Relaxed point defects in SnHg2Se4 (I-4)

Each is one defect in a periodic cell, named by the atoms that it adds and removes. Nearby atoms may have rearranged, and its site needn't be the most stable one. Unless it was free, the lattice is the bulk crystal's, which may come from another functional.

One Se vacancy (Hg16Se31Sn8, charge +2), relaxed in r2SCAN+rVV10:
55
Lattice="-11.6411 0 0 0 -11.6411 0 -5.8205 -5.8205 11.6232" pbc="T T T"
Sn -11.611 -5.832 0.022
Sn -5.737 -5.759 0.055
Hg -8.632 -3.021 0.114
Sn -5.807 -0.032 0.058
Se -1.659 -7.029 1.508
Se -4.18 -10.488 1.64
Se -7.36 -7.007 1.612
Se -1.568 -1.22 1.627
Se -7.491 -1.141 1.624
Se -10.006 -4.703 1.663
Se -4.206 -4.577 1.722
Hg -5.782 -8.76 2.897
Hg -11.608 -2.995 2.918
Hg -5.847 -2.818 2.916
Hg -11.925 -8.319 3.352
Se -9.96 -12.97 4.202
Se -4.088 -12.928 4.247
Se -13.351 -10.296 4.232
Se -7.549 -10.308 4.198
Se -9.865 -7.085 4.244
Se -13.385 -4.497 4.244
Se -7.52 -4.461 4.235
Se -4.115 -7.153 4.255
Sn -14.558 -14.53 5.845
Sn -8.725 -14.518 5.82
Hg -11.629 -11.656 5.801
Hg -5.859 -11.637 5.78
Sn -8.718 -8.757 5.834
Hg -11.672 -5.777 5.832
Hg -5.837 -5.818 5.793
Sn -2.96 -8.746 5.872
Se -12.921 -13.366 7.437
Se -7.111 -13.364 7.436
Se -10.353 -9.916 7.406
Se -4.562 -9.936 7.447
Se -12.912 -7.586 7.43
Se -7.107 -7.555 7.429
Se -4.558 -4.069 7.419
Se -10.372 -4.035 7.412
Hg -8.85 -5.871 8.498
Hg -14.558 -5.8 8.469
Hg -14.543 -11.626 8.633
Hg -8.735 -11.632 8.65
Se -12.802 -16.001 9.976
Se -7.044 -15.94 9.976
Se -16.247 -13.258 10.044
Se -12.829 -10.077 10.046
Se -7.019 -10.079 10.045
Se -16.088 -7.479 10.026
Se -10.428 -13.188 10.057
Se -10.423 -7.413 10.063
Hg -14.136 -14.202 11.246
Sn -6.158 -6.224 11.264
Hg -8.789 -14.641 11.576
Hg -8.787 -8.843 11.596

One Se vacancy (Hg16Se31Sn8, charge -2), relaxed in r2SCAN+rVV10:
55
Lattice="-11.6411 0 0 0 -11.6411 0 -5.8205 -5.8205 11.6232" pbc="T T T"
Sn -5.949 -11.549 0.046
Sn -5.807 -5.862 0.03
Sn -11.203 -11.702 0.276
Hg -9.363 -9.048 0.604
Se -4.233 -10.446 1.588
Se -7.432 -6.976 1.587
Se -1.618 -6.979 1.561
Se -10.048 -4.637 1.562
Se -4.206 -4.595 1.582
Se -7.513 -1.229 1.579
Se -1.636 -1.189 1.583
Hg -11.238 -8.693 2.509
Hg -11.737 -2.943 2.743
Hg -5.846 -8.694 2.771
Hg -5.824 -2.889 2.832
Se -13.106 -10.105 4.052
Se -9.974 -13.049 4.203
Se -4.076 -12.95 4.182
Se -7.541 -10.287 4.199
Se -4.123 -7.148 4.201
Se -9.859 -7.057 4.308
Se -13.337 -4.523 4.254
Se -7.497 -4.452 4.255
Hg -5.828 -11.657 5.736
Hg -11.662 -11.618 5.693
Sn -14.442 -8.699 5.732
Sn -14.533 -14.54 5.8
Sn -8.703 -8.71 5.832
Hg -11.612 -5.817 5.827
Hg -5.811 -5.844 5.81
Sn -8.733 -14.54 5.857
Se -4.393 -9.973 7.272
Se -12.907 -13.332 7.366
Se -7.099 -13.346 7.429
Se -10.333 -9.934 7.377
Se -12.941 -7.503 7.439
Se -4.494 -4.085 7.391
Se -7.085 -7.56 7.453
Se -10.313 -4.115 7.471
Hg -14.54 -11.689 8.746
Hg -8.781 -11.679 8.684
Hg -14.64 -5.875 8.771
Hg -8.655 -5.801 8.769
Se -16.335 -7.559 9.903
Se -16.288 -13.191 10.03
Se -12.789 -10.107 10.014
Se -7.122 -10.025 10
Se -10.557 -7.28 10.042
Se -10.423 -13.292 10.075
Se -6.889 -16.081 10.162
Se -13.314 -15.776 10.39
Hg -8.554 -14.61 11.532
Hg -14.595 -8.753 11.469
Sn -5.873 -11.609 11.575
Hg -8.778 -8.617 11.59

One Se vacancy (Hg16Se31Sn8, charge -1, atomic moments summing to 0.7 μB), relaxed in r2SCAN+rVV10:
55
Lattice="-11.6411 0 0 0 -11.6411 0 -5.8205 -5.8205 11.6232" pbc="T T T"
Sn -5.853 -5.867 0.014
Sn -5.922 -11.56 0.059
Sn -11.378 -11.517 0.148
Hg -9.342 -9.138 0.571
Se -4.216 -10.444 1.605
Se -7.478 -7.046 1.565
Se -1.571 -7.034 1.568
Se -10.041 -4.639 1.58
Se -4.232 -4.611 1.57
Se -7.489 -1.211 1.612
Se -1.568 -1.139 1.575
Hg -11.26 -8.732 2.556
Hg -5.836 -8.694 2.8
Hg -11.686 -2.919 2.775
Hg -5.821 -2.897 2.875
Se -13.121 -10.15 4.078
Se -9.957 -13.021 4.214
Se -4.08 -12.952 4.198
Se -7.525 -10.302 4.204
Se -4.11 -7.147 4.195
Se -13.345 -4.502 4.208
Se -7.506 -4.481 4.249
Se -9.847 -7.106 4.26
Hg -11.658 -11.634 5.735
Sn -14.443 -8.705 5.736
Sn -8.726 -14.546 5.846
Hg -5.817 -11.642 5.769
Sn -8.695 -8.738 5.835
Hg -11.622 -5.824 5.754
Hg -5.8 -5.85 5.806
Sn -14.527 -2.906 5.803
Se -4.395 -9.938 7.315
Se -12.912 -13.35 7.388
Se -7.094 -13.354 7.425
Se -10.332 -9.929 7.391
Se -7.087 -7.564 7.448
Se -12.911 -7.506 7.419
Se -10.337 -4.128 7.423
Se -4.492 -4.096 7.39
Hg -14.557 -11.703 8.738
Hg -8.755 -11.666 8.682
Hg -14.569 -5.852 8.71
Hg -8.723 -5.852 8.708
Se -7.002 -15.982 10.049
Se -10.445 -13.262 10.042
Se -12.835 -10.091 10.02
Se -7.087 -10.02 10.015
Se -16.299 -7.431 10.011
Se -16.261 -13.227 10.075
Se -10.541 -7.315 10.07
Se -13.257 -15.785 10.373
Hg -14.575 -8.74 11.538
Hg -8.654 -14.585 11.553
Sn -5.849 -11.615 11.584
Hg -8.749 -8.637 11.613

One Hg vacancy (Hg15Se32Sn8, charge -2), relaxed in r2SCAN+rVV10:
55
Lattice="-11.6411 0 0 0 -11.6411 0 -5.8205 -5.8205 11.6232" pbc="T T T"
Sn -11.642 -11.633 0.033
Sn -5.826 -11.637 0.03
Hg -2.92 -8.717 0
Sn -11.645 -5.811 0.02
Hg -8.758 -2.939 0.005
Se -4.186 -10.474 1.631
Se -10.05 -10.413 1.614
Se -7.409 -7.034 1.571
Se -1.572 -7.044 1.616
Se -10.068 -4.613 1.646
Se -4.222 -4.621 1.603
Se -7.444 -1.189 1.613
Se -1.586 -1.244 1.58
Hg -5.79 -8.723 2.872
Hg -5.836 -2.905 2.889
Hg -11.738 -8.825 3.061
Hg -11.548 -2.795 3.06
Se -4.13 -12.986 4.249
Se -7.503 -10.277 4.246
Se -9.926 -7.162 4.197
Se -4.099 -7.152 4.237
Se -13.359 -4.465 4.201
Se -7.545 -4.479 4.237
Se -10.075 -12.821 4.442
Se -13.19 -10.454 4.461
Hg -11.653 -5.831 5.737
Sn -8.771 -14.476 5.776
Hg -5.833 -11.649 5.816
Sn -14.507 -8.799 5.775
Hg -5.833 -5.83 5.788
Sn -14.486 -14.52 5.856
Sn -8.791 -8.75 5.851
Se -10.449 -9.991 7.236
Se -12.828 -13.315 7.288
Se -7.126 -13.387 7.435
Se -4.512 -9.901 7.409
Se -7.114 -7.559 7.415
Se -12.943 -7.533 7.397
Se -10.333 -4.121 7.369
Se -4.521 -4.094 7.386
Hg -14.459 -11.684 8.432
Hg -8.814 -11.574 8.445
Hg -14.533 -5.794 8.623
Hg -8.745 -5.833 8.63
Se -12.84 -15.873 10.043
Se -7.051 -15.901 10.044
Se -10.399 -13.186 10.035
Se -16.233 -13.144 10.011
Se -12.894 -10.076 10.037
Se -7.051 -10.108 10.009
Se -16.236 -7.361 10.048
Se -10.454 -7.395 10.039
Hg -14.604 -14.55 11.561
Sn -11.641 -11.631 11.612
Hg -8.719 -8.75 11.561

One Hg vacancy (Hg15Se32Sn8, charge -1, atomic moments summing to 0.7 μB), relaxed in r2SCAN+rVV10:
55
Lattice="-11.6411 0 0 0 -11.6411 0 -5.8205 -5.8205 11.6232" pbc="T T T"
Sn -0.023 -11.623 0.025
Sn -0.045 -5.854 0.013
Sn -5.828 -5.784 0.008
Se -4.215 -10.485 1.572
Se -10.047 -10.435 1.609
Se -1.631 -7.092 1.614
Se -7.42 -7.017 1.581
Se -10.117 -4.628 1.616
Se -4.206 -4.621 1.619
Se -7.453 -1.205 1.6
Se -1.608 -1.191 1.61
Hg -5.822 -8.754 2.816
Hg -5.795 -2.862 2.894
Hg -11.737 -8.8 2.966
Hg -11.599 -2.81 3.035
Se -7.539 -10.277 4.222
Se -4.025 -7.288 4.214
Se -9.944 -7.092 4.166
Se -7.478 -4.497 4.221
Se -13.389 -4.448 4.212
Se -9.941 -12.889 4.281
Se -4.085 -12.91 4.254
Se -12.709 -10.425 4.844
Hg -5.772 -5.906 5.726
Sn -8.747 -14.514 5.758
Hg -5.858 -11.639 5.799
Sn -8.774 -8.679 5.784
Hg -11.678 -5.808 5.751
Sn -14.511 -14.501 5.875
Sn -14.441 -8.821 5.862
Se -10.494 -9.92 7.2
Se -4.582 -4.113 7.334
Se -12.869 -13.396 7.411
Se -7.16 -13.35 7.426
Se -4.49 -9.941 7.418
Se -7.124 -7.571 7.403
Se -10.323 -4.109 7.363
Se -12.967 -7.452 7.461
Hg -14.479 -11.709 8.54
Hg -8.855 -11.552 8.459
Hg -8.733 -5.815 8.634
Hg -14.612 -5.74 8.675
Se -12.84 -15.862 10.024
Se -7.044 -15.882 10.022
Se -16.265 -13.195 10.027
Se -10.447 -13.157 10.013
Se -12.893 -10.052 10.044
Se -7.091 -10.117 10.012
Se -16.279 -7.371 10.043
Se -10.425 -7.421 10.005
Hg -14.589 -14.55 11.581
Hg -8.792 -14.559 11.55
Hg -14.617 -8.768 11.621
Hg -8.714 -8.717 11.606
Sn -11.677 -5.856 11.605

One Sn vacancy (Hg16Se32Sn7, charge -4), loosely relaxed in r2SCAN+rVV10:
55
Lattice="-11.6411 0 0 0 -11.6411 0 -5.8205 -5.8205 11.6232" pbc="T T T"
Sn -11.637 -5.814 0.032
Sn -5.821 -5.836 0.045
Hg -8.831 -9.019 0.093
Hg -2.862 -2.668 0.089
Se -10.219 -10.588 1.516
Se -7.456 -1.201 1.51
Se -4.188 -10.437 1.556
Se -7.459 -7.054 1.558
Se -1.614 -6.988 1.604
Se -9.972 -4.647 1.591
Se -4.202 -4.635 1.594
Se -1.596 -1.109 1.629
Hg -11.695 -2.862 2.535
Hg -11.525 -8.758 2.641
Hg -5.812 -2.845 2.741
Hg -5.83 -8.779 2.77
Se -9.947 -13.012 4.199
Se -4.117 -12.957 4.221
Se -7.548 -10.309 4.226
Se -13.345 -10.22 4.227
Se -13.318 -4.487 4.243
Se -7.478 -4.424 4.24
Se -4.174 -7.185 4.253
Se -9.947 -7.134 4.262
Hg -11.659 -11.649 5.701
Sn -8.738 -14.523 5.837
Hg -5.832 -11.654 5.773
Sn -8.707 -8.698 5.829
Hg -11.664 -5.819 5.814
Hg -5.85 -5.818 5.849
Sn -2.92 -2.93 5.8
Sn -14.561 -8.723 5.859
Se -12.938 -13.356 7.389
Se -10.331 -9.948 7.375
Se -4.515 -9.944 7.441
Se -10.275 -4.155 7.422
Se -4.499 -4.094 7.418
Se -7.118 -13.372 7.465
Se -12.961 -7.528 7.451
Se -7.123 -7.549 7.457
Hg -14.578 -11.697 8.713
Hg -8.693 -11.59 8.702
Hg -14.688 -5.959 8.845
Hg -8.514 -5.589 8.887
Se -12.845 -15.873 10.003
Se -10.427 -7.364 9.995
Se -16.263 -13.245 10.084
Se -10.378 -13.198 10.083
Se -12.863 -10.101 10.061
Se -7.036 -10.03 10.091
Se -16.455 -7.065 10.29
Se -6.772 -16.3 10.474
Hg -8.453 -14.605 11.323
Hg -14.795 -8.689 11.293
Sn -11.633 -17.45 11.607

One Sn vacancy (Hg16Se32Sn7, charge -2), relaxed in r2SCAN+rVV10:
55
Lattice="-11.6411 0 0 0 -11.6411 0 -5.8205 -5.8205 11.6232" pbc="T T T"
Sn -5.933 -11.616 0.011
Sn -5.768 -5.925 0.001
Sn -0.028 -5.834 0.032
Hg -8.878 -9.012 0.135
Se -1.821 -0.892 1.293
Se -7.494 -7.007 1.513
Se -10.046 -4.544 1.547
Se -7.533 -1.258 1.513
Se -10.186 -10.63 1.608
Se -1.577 -7.075 1.621
Se -4.218 -4.671 1.636
Se -4.398 -10.449 1.685
Hg -11.598 -2.533 2.37
Hg -11.45 -8.76 2.786
Hg -5.852 -2.856 2.776
Hg -5.91 -8.621 2.892
Se -4.076 -12.935 4.107
Se -13.175 -4.281 4.067
Se -9.949 -12.893 4.191
Se -13.349 -10.206 4.237
Se -7.527 -4.424 4.198
Se -7.551 -10.257 4.261
Se -9.902 -7.097 4.262
Se -4.138 -7.11 4.252
Hg -5.741 -11.539 5.729
Hg -11.634 -5.673 5.738
Sn -2.865 -2.877 5.713
Sn -8.735 -14.491 5.805
Hg -11.668 -11.579 5.769
Hg -5.886 -5.775 5.809
Sn -14.534 -8.664 5.862
Sn -8.712 -8.655 5.887
Se -4.437 -4.072 7.316
Se -12.899 -13.381 7.369
Se -7.061 -13.323 7.364
Se -10.319 -9.916 7.44
Se -4.464 -9.943 7.447
Se -12.91 -7.405 7.365
Se -7.071 -7.508 7.48
Se -10.162 -4.166 7.475
Hg -14.58 -11.773 8.702
Hg -8.695 -11.654 8.651
Hg -14.636 -5.843 8.836
Hg -8.575 -5.751 9.024
Se -12.874 -15.809 10.023
Se -12.789 -10.202 9.99
Se -10.567 -7.382 10.018
Se -16.332 -7.326 10.013
Se -16.318 -13.3 10.095
Se -10.24 -13.32 10.124
Se -7.056 -10.04 10.082
Se -6.886 -16.929 11.106
Hg -14.628 -8.719 11.278
Hg -8.513 -14.82 11.618
Hg -8.888 -8.762 11.585

One Sn vacancy (Hg16Se32Sn7, charge -3, atomic moments summing to 0.7 μB), loosely relaxed in r2SCAN+rVV10:
55
Lattice="-11.6411 0 0 0 -11.6411 0 -5.8205 -5.8205 11.6232" pbc="T T T"
Sn -5.789 -5.866 0.018
Sn -11.655 -5.826 0.044
Hg -8.87 -9.026 0.134
Hg -2.942 -2.762 0.073
Se -1.64 -0.962 1.425
Se -7.469 -7.017 1.536
Se -7.482 -1.224 1.509
Se -10.156 -10.635 1.596
Se -4.266 -10.424 1.586
Se -1.616 -7.015 1.617
Se -10.017 -4.611 1.595
Se -4.196 -4.641 1.607
Hg -11.681 -2.701 2.417
Hg -11.516 -8.777 2.636
Hg -5.861 -8.71 2.801
Hg -5.836 -2.86 2.758
Se -9.967 -12.988 4.211
Se -4.104 -12.966 4.189
Se -7.538 -10.292 4.242
Se -13.349 -10.219 4.234
Se -9.945 -7.133 4.233
Se -13.239 -4.373 4.168
Se -7.5 -4.437 4.228
Se -4.158 -7.158 4.257
Hg -11.673 -11.624 5.734
Sn -8.742 -14.522 5.826
Hg -5.791 -11.597 5.769
Sn -8.731 -8.686 5.834
Hg -11.662 -5.79 5.77
Hg -5.863 -5.817 5.837
Sn -14.536 -2.916 5.784
Sn -14.547 -8.701 5.869
Se -12.937 -13.363 7.402
Se -7.098 -13.373 7.429
Se -4.496 -9.956 7.45
Se -10.33 -9.942 7.4
Se -12.943 -7.472 7.421
Se -10.25 -4.166 7.432
Se -4.466 -4.105 7.389
Se -7.137 -7.527 7.451
Hg -8.685 -11.613 8.672
Hg -14.584 -11.725 8.753
Hg -14.646 -5.876 8.93
Hg -8.531 -5.586 8.921
Se -12.854 -15.825 10.024
Se -12.825 -10.134 10.038
Se -10.465 -7.347 10
Se -16.3 -13.282 10.108
Se -10.319 -13.243 10.09
Se -7.055 -10.038 10.11
Se -16.394 -7.287 10.088
Se -6.822 -16.538 10.715
Hg -14.725 -8.702 11.346
Hg -8.442 -14.667 11.39
Sn -11.674 -17.439 11.611

One Sn vacancy (Hg16Se32Sn7, charge -1, atomic moments summing to 0.7 μB), loosely relaxed in r2SCAN+rVV10:
55
Lattice="-11.6411 0 0 0 -11.6411 0 -5.8205 -5.8205 11.6232" pbc="T T T"
Sn -5.93 -11.622 0.004
Hg -2.764 -8.97 0.013
Sn -0.022 -5.831 0.018
Hg -8.857 -8.934 0.125
Se -1.82 -0.887 1.291
Se -7.49 -6.99 1.521
Se -7.511 -1.264 1.533
Se -10.114 -10.635 1.579
Se -1.569 -7.1 1.598
Se -4.205 -4.677 1.634
Se -10.057 -4.545 1.554
Se -4.399 -10.453 1.683
Hg -11.62 -2.548 2.4
Hg -11.457 -8.793 2.769
Hg -5.832 -2.874 2.806
Hg -5.896 -8.606 2.891
Se -13.197 -4.288 4.073
Se -9.954 -12.905 4.204
Se -4.093 -12.934 4.151
Se -13.343 -10.218 4.228
Se -9.924 -7.119 4.248
Se -4.126 -7.096 4.238
Se -7.537 -4.434 4.194
Se -7.541 -10.245 4.26
Hg -11.628 -5.66 5.73
Sn -14.513 -2.888 5.741
Sn -8.726 -14.494 5.806
Hg -11.67 -11.593 5.773
Hg -5.763 -11.541 5.753
Sn -14.523 -8.657 5.839
Hg -5.88 -5.776 5.789
Sn -8.73 -8.663 5.883
Se -4.454 -4.094 7.339
Se -12.91 -13.372 7.383
Se -7.054 -13.327 7.375
Se -10.323 -9.922 7.441
Se -12.892 -7.415 7.357
Se -4.465 -9.883 7.459
Se -7.09 -7.488 7.467
Se -10.177 -4.147 7.474
Hg -8.691 -11.657 8.647
Hg -14.59 -11.745 8.694
Hg -14.608 -5.868 8.775
Hg -8.605 -5.766 8.993
Se -12.898 -15.836 10.016
Se -12.782 -10.188 9.978
Se -16.297 -7.353 10.042
Se -10.559 -7.387 10.018
Se -16.311 -13.29 10.076
Se -10.273 -13.323 10.095
Se -7.057 -10.036 10.076
Se -6.927 -16.912 11.104
Hg -14.557 -8.737 11.358
Sn -11.585 -11.735 11.62
Hg -8.882 -8.759 11.593

One interstitial Se atom (Hg16Se33Sn8, charge -2), relaxed in r2SCAN+rVV10:
57
Lattice="-11.6411 0 0 0 -11.6411 0 -5.8205 -5.8205 11.6232" pbc="T T T"
Sn -5.893 -11.611 0.022
Sn -5.829 -5.826 0.04
Hg -8.785 -3.049 0.029
Sn -11.629 -11.563 0.112
Se -0.646 -3.361 0.737
Se -1.58 -7.023 1.503
Se -9.679 -5.022 1.501
Se -9.892 -10.382 1.599
Se -4.282 -10.443 1.606
Se -7.368 -7.077 1.643
Se -4.196 -4.631 1.556
Se -7.457 -1.231 1.583
Se -1.686 -12.125 1.819
Hg -11.605 -8.708 2.745
Hg -5.795 -2.934 2.792
Hg -5.774 -8.715 2.902
Hg -11.7 -2.771 3.15
Se -9.892 -12.969 4.248
Se -13.33 -10.254 4.183
Se -7.492 -4.553 4.166
Se -4.162 -12.981 4.257
Se -7.53 -10.291 4.28
Se -9.963 -7.155 4.258
Se -4.062 -7.183 4.28
Se -13.419 -4.495 4.29
Hg -11.7 -11.626 5.751
Hg -11.714 -5.873 5.799
Hg -5.801 -5.868 5.771
Sn -8.695 -3.006 5.779
Sn -2.977 -14.562 5.873
Hg -5.856 -11.646 5.862
Sn -14.471 -8.749 5.91
Sn -8.772 -8.742 5.863
Se -12.953 -13.365 7.396
Se -7.193 -13.415 7.374
Se -10.422 -9.936 7.399
Se -4.515 -9.927 7.444
Se -7.14 -7.542 7.436
Se -10.345 -4.128 7.368
Se -4.593 -4.114 7.432
Se -12.923 -7.477 7.534
Hg -8.935 -11.77 8.727
Hg -14.587 -11.669 8.73
Hg -14.65 -5.832 8.72
Hg -8.71 -5.778 8.679
Se -6.916 -10.401 9.466
Se -12.838 -15.901 9.976
Se -6.977 -15.863 9.996
Se -16.217 -13.332 9.98
Se -12.812 -10.096 10.001
Se -10.466 -7.363 10.04
Se -10.54 -13.327 10.086
Se -16.262 -7.373 10.123
Sn -5.793 -11.58 11.52
Hg -8.725 -8.462 11.545
Hg -8.696 -14.605 11.59
Hg -14.493 -14.497 11.557

One interstitial Se atom (Hg16Se33Sn8, charge -1, atomic moments summing to 0.7 μB), relaxed in r2SCAN+rVV10:
57
Lattice="-11.6411 0 0 0 -11.6411 0 -5.8205 -5.8205 11.6232" pbc="T T T"
Sn -5.877 -11.557 0.029
Sn -5.887 -5.853 0.041
Hg -8.771 -2.988 0.036
Sn -11.643 -11.567 0.136
Se -0.887 -3.253 0.367
Se -1.568 -6.993 1.546
Se -9.928 -10.403 1.65
Se -4.216 -10.439 1.611
Se -4.289 -4.69 1.647
Se -7.439 -1.176 1.594
Se -7.402 -7.097 1.65
Se -9.764 -4.831 1.67
Se -1.591 -12.377 1.902
Hg -11.612 -8.699 2.815
Hg -5.768 -8.734 2.936
Hg -11.549 -2.99 2.916
Hg -5.871 -2.905 2.877
Se -9.899 -13.01 4.208
Se -4.135 -12.986 4.228
Se -13.339 -10.281 4.177
Se -7.507 -4.56 4.217
Se -13.365 -4.497 4.219
Se -7.517 -10.3 4.279
Se -9.934 -7.154 4.268
Se -4.076 -7.151 4.253
Hg -11.655 -11.666 5.709
Hg -5.836 -11.686 5.836
Hg -5.792 -5.854 5.813
Hg -11.688 -5.844 5.792
Sn -8.708 -2.97 5.8
Sn -14.555 -2.925 5.823
Sn -14.483 -8.732 5.854
Sn -8.742 -8.739 5.872
Se -12.922 -13.369 7.387
Se -7.169 -13.412 7.401
Se -10.412 -9.946 7.376
Se -4.481 -9.943 7.398
Se -10.34 -4.122 7.388
Se -4.524 -4.095 7.408
Se -7.11 -7.553 7.464
Se -12.932 -7.492 7.477
Hg -14.576 -11.698 8.689
Hg -8.891 -11.715 8.717
Hg -14.579 -5.797 8.743
Hg -8.685 -5.777 8.667
Se -6.787 -10.423 9.45
Se -6.986 -15.865 10.041
Se -12.81 -15.829 9.99
Se -12.856 -10.089 10.036
Se -10.56 -7.295 9.968
Se -16.193 -13.29 10.069
Se -10.509 -13.277 10.077
Se -16.23 -7.32 10.122
Hg -14.515 -14.566 11.604
Hg -8.696 -14.548 11.602
Sn -17.401 -11.568 11.597
Hg -9.159 -8.643 11.589

One interstitial Hg atom (Hg17Se32Sn8, charge +2), relaxed in r2SCAN+rVV10:
57
Lattice="-11.6411 0 0 0 -11.6411 0 -5.8205 -5.8205 11.6232" pbc="T T T"
Se -1.418 -7.359 1.402
Se -4.418 -4.273 1.406
Se -9.956 -10.488 1.613
Se -4.206 -10.523 1.605
Se -7.454 -6.989 1.605
Se -9.994 -4.663 1.629
Se -7.503 -1.173 1.555
Se -1.607 -1.132 1.581
Hg -5.979 -8.888 2.639
Hg -11.465 -2.736 2.631
Hg -2.918 -5.813 2.918
Hg -11.481 -8.872 3.071
Hg -6.004 -2.737 3.083
Se -4.092 -12.959 4.216
Se -9.917 -12.911 4.245
Se -7.544 -10.358 4.242
Se -13.372 -10.318 4.224
Se -9.876 -7.148 4.248
Se -7.591 -4.485 4.247
Se -4.436 -7.35 4.42
Se -13.013 -4.294 4.413
Hg -11.671 -11.67 5.819
Hg -5.815 -11.634 5.819
Sn -8.769 -14.515 5.856
Sn -2.942 -14.513 5.874
Sn -14.508 -8.772 5.888
Sn -8.694 -8.763 5.854
Hg -11.495 -5.962 5.959
Hg -5.997 -5.707 5.958
Se -7.099 -13.375 7.431
Se -10.356 -9.923 7.406
Se -4.517 -9.93 7.432
Se -4.519 -4.093 7.449
Se -12.938 -13.372 7.454
Se -12.933 -7.567 7.489
Se -7.109 -7.595 7.492
Se -10.341 -4.075 7.465
Hg -8.73 -11.638 8.611
Hg -14.555 -11.647 8.67
Hg -14.555 -5.816 8.718
Hg -8.715 -5.812 8.652
Se -12.838 -15.872 10.033
Se -6.995 -15.864 9.981
Se -16.25 -13.223 10.016
Se -10.466 -13.185 10
Se -12.864 -10.057 9.999
Se -7.001 -10.087 9.997
Se -16.282 -7.394 10.033
Se -10.46 -7.387 9.975
Hg -8.911 -14.748 11.417
Hg -8.574 -8.549 11.411
Sn -17.429 -17.404 11.617
Hg -14.574 -14.564 11.577
Sn -11.702 -11.653 11.591
Sn -17.406 -11.618 11.601
Hg -14.561 -8.748 11.552
Sn -11.669 -5.861 11.608

One interstitial Sn atom (Hg16Se32Sn9, charge +4), loosely relaxed in r2SCAN+rVV10:
57
Lattice="-11.6411 0 0 0 -11.6411 0 -5.8205 -5.8205 11.6232" pbc="T T T"
Se -1.49 -7.324 1.428
Se -4.412 -4.343 1.432
Se -7.545 -1.208 1.533
Se -4.252 -10.557 1.617
Se -9.987 -10.489 1.598
Se -7.516 -7.005 1.606
Se -10.011 -4.682 1.625
Se -1.642 -1.13 1.584
Hg -11.447 -2.716 2.535
Hg -6.091 -8.957 2.55
Sn -2.946 -5.836 2.891
Hg -11.479 -8.954 3.153
Hg -6.083 -2.676 3.17
Se -4.117 -12.951 4.19
Se -9.976 -12.922 4.229
Se -13.417 -10.356 4.201
Se -7.567 -10.396 4.237
Se -9.885 -7.175 4.212
Se -7.653 -4.492 4.198
Se -4.412 -7.313 4.369
Se -13.104 -4.376 4.362
Sn -8.824 -14.523 5.834
Hg -11.701 -11.691 5.832
Hg -5.848 -11.644 5.84
Sn -8.711 -8.794 5.841
Sn -3.045 -14.513 5.879
Sn -14.466 -8.802 5.897
Hg -11.429 -6.06 5.998
Hg -6.118 -5.648 5.973
Se -12.985 -13.423 7.425
Se -7.135 -13.411 7.416
Se -10.396 -9.926 7.396
Se -4.536 -9.911 7.404
Se -10.401 -4.097 7.436
Se -12.954 -7.567 7.511
Se -7.118 -7.598 7.458
Se -4.572 -4.121 7.458
Hg -8.776 -11.67 8.54
Hg -8.748 -5.826 8.637
Hg -14.583 -11.662 8.651
Hg -14.596 -5.83 8.753
Se -7.052 -10.104 9.945
Se -12.863 -15.887 10.021
Se -7.04 -15.853 9.979
Se -16.307 -13.228 10.009
Se -10.499 -13.218 9.962
Se -12.87 -10.084 9.997
Se -16.335 -7.412 10.021
Se -10.485 -7.425 9.97
Hg -8.516 -8.474 11.34
Hg -9.037 -14.865 11.354
Hg -14.62 -14.591 11.538
Hg -14.593 -8.761 11.512
Sn -5.821 -17.403 11.604
Sn -11.767 -11.739 11.56
Sn -17.413 -11.564 11.559
Sn -11.71 -5.894 11.594

One interstitial Sn atom (Hg16Se32Sn9, charge +2), loosely relaxed in r2SCAN+rVV10:
57
Lattice="-11.6411 0 0 0 -11.6411 0 -5.8205 -5.8205 11.6232" pbc="T T T"
Sn -11.621 -11.596 0.008
Sn -5.854 -0.051 0.003
Se -1.189 -7.343 1.425
Se -4.405 -4.301 1.424
Se -9.955 -10.497 1.605
Se -4.255 -10.488 1.625
Se -7.484 -6.959 1.583
Se -9.972 -4.569 1.629
Se -7.49 -1.191 1.575
Se -1.611 -1.13 1.597
Sn -3.738 -6.864 2.061
Hg -6.144 -8.954 2.733
Hg -11.702 -2.929 2.821
Hg -6.005 -2.745 3.13
Hg -11.402 -8.941 3.201
Se -13.412 -4.564 4.147
Se -10.003 -12.984 4.187
Se -4.105 -12.942 4.217
Se -13.396 -10.303 4.235
Se -7.644 -10.411 4.314
Se -9.87 -7.118 4.271
Se -7.59 -4.495 4.28
Se -4.508 -7.302 4.612
Sn -8.817 -14.508 5.842
Hg -11.635 -11.651 5.805
Hg -5.814 -11.653 5.841
Hg -11.681 -5.806 5.754
Sn -2.904 -2.936 5.772
Sn -14.504 -8.759 5.931
Sn -8.718 -8.718 5.9
Hg -6.038 -5.573 6.12
Se -12.904 -13.426 7.368
Se -7.149 -13.384 7.429
Se -10.379 -9.912 7.426
Se -10.405 -4.098 7.409
Se -4.518 -9.953 7.451
Se -7.119 -7.578 7.531
Se -12.894 -7.514 7.453
Se -4.462 -4.005 7.489
Hg -14.538 -11.727 8.567
Hg -8.746 -11.629 8.63
Hg -8.799 -5.812 8.615
Hg -14.526 -5.801 8.7
Se -12.951 -10.011 9.908
Se -7.013 -15.903 9.952
Se -16.247 -13.216 9.989
Se -10.488 -13.154 10.012
Se -6.997 -10.076 9.984
Se -16.29 -7.356 10
Se -10.464 -7.408 10.005
Se -12.826 -15.87 10.055
Hg -8.88 -14.789 11.369
Hg -8.542 -8.53 11.423
Sn -11.797 -11.556 11.52
Hg -14.594 -8.692 11.541
Hg -14.595 -14.563 11.568
Sn -17.315 -11.551 11.577
